Relaxed crystal structures

CaSn2I6 (R-3m), relaxed in r2SCAN+rVV10:
{"group": "R-3m", "cell": {"a": 4.474, "c": 63.27}, "sites": [["Ca", "3a", 0, 0, 0], ["Sn", "6c", 0, 0, 0.4444], ["I", "6c", 0, 0, 0.0817], ["I", "6c", 0, 0, 0.1928], ["I", "6c", 0, 0, 0.3054]]}

Ra2CaI6 (P-62m), relaxed in r2SCAN+rVV10:
{"group": "P-62m", "cell": {"a": 9.312, "c": 4.808}, "sites": [["Ca", "1b", 0, 0, 0.5], ["Ra", "2c", "1/3", "2/3", 0], ["I", "3f", 0.2402, 0, 0], ["I", "3g", 0.5908, 0, 0.5]]}

RaSr2I6 (P-31m), relaxed in r2SCAN+rVV10:
{"group": "P-31m", "cell": {"a": 8.515, "c": 6.971}, "sites": [["Ra", "1a", 0, 0, 0], ["Sr", "2c", "1/3", "2/3", 0], ["I", "6k", 0.3539, 0, 0.2595]]}

Ra2BaI6 (I4/mmm), relaxed in r2SCAN+rVV10:
{"group": "I4/mmm", "cell": {"a": 5.909, "c": 25.106}, "sites": [["Ba", "2a", 0, 0, 0], ["Ra", "4e", 0, 0, 0.3343], ["I", "4d", 0, 0.5, 0.25], ["I", "8g", 0, 0.5, 0.0813]]}

Ra2BaI6 (P-3m1), relaxed in r2SCAN+rVV10:
{"group": "P-3m1", "cell": {"a": 5.914, "c": 14.475}, "sites": [["Ba", "1a", 0, 0, 0], ["Ra", "2d", "1/3", "2/3", 0.3306], ["I", "2c", 0, 0, 0.2453], ["I", "2d", "1/3", "2/3", 0.0788], ["I", "2d", "1/3", "2/3", 0.5835]]}

Ra2SrI6 (P-3m1), relaxed in r2SCAN+rVV10:
{"group": "P-3m1", "cell": {"a": 5.867, "c": 14.243}, "sites": [["Sr", "1a", 0, 0, 0], ["Ra", "2d", "1/3", "2/3", 0.3258], ["I", "2c", 0, 0, 0.237], ["I", "2d", "1/3", "2/3", 0.0708], ["I", "2d", "1/3", "2/3", 0.5846]]}

RaSr2I6 (P-31m), relaxed in r2SCAN+rVV10:
{"group": "P-31m", "cell": {"a": 8.333, "c": 7.467}, "sites": [["Ra", "1a", 0, 0, 0], ["Sr", "2d", "1/3", "2/3", 0.5], ["I", "6k", 0.3586, 0, 0.2501]]}

RaSr2I6 (P31m), relaxed in r2SCAN+rVV10:
{"group": "P31m", "cell": {"a": 8.648, "c": 5.905}, "sites": [["Ra", "1a", 0, 0, 0], ["Sr", "2b", "1/3", "2/3", 0.3355], ["I", "3c", 0.2713, 0, 0.4954], ["I", "3c", 0.5891, 0, 0.987]]}
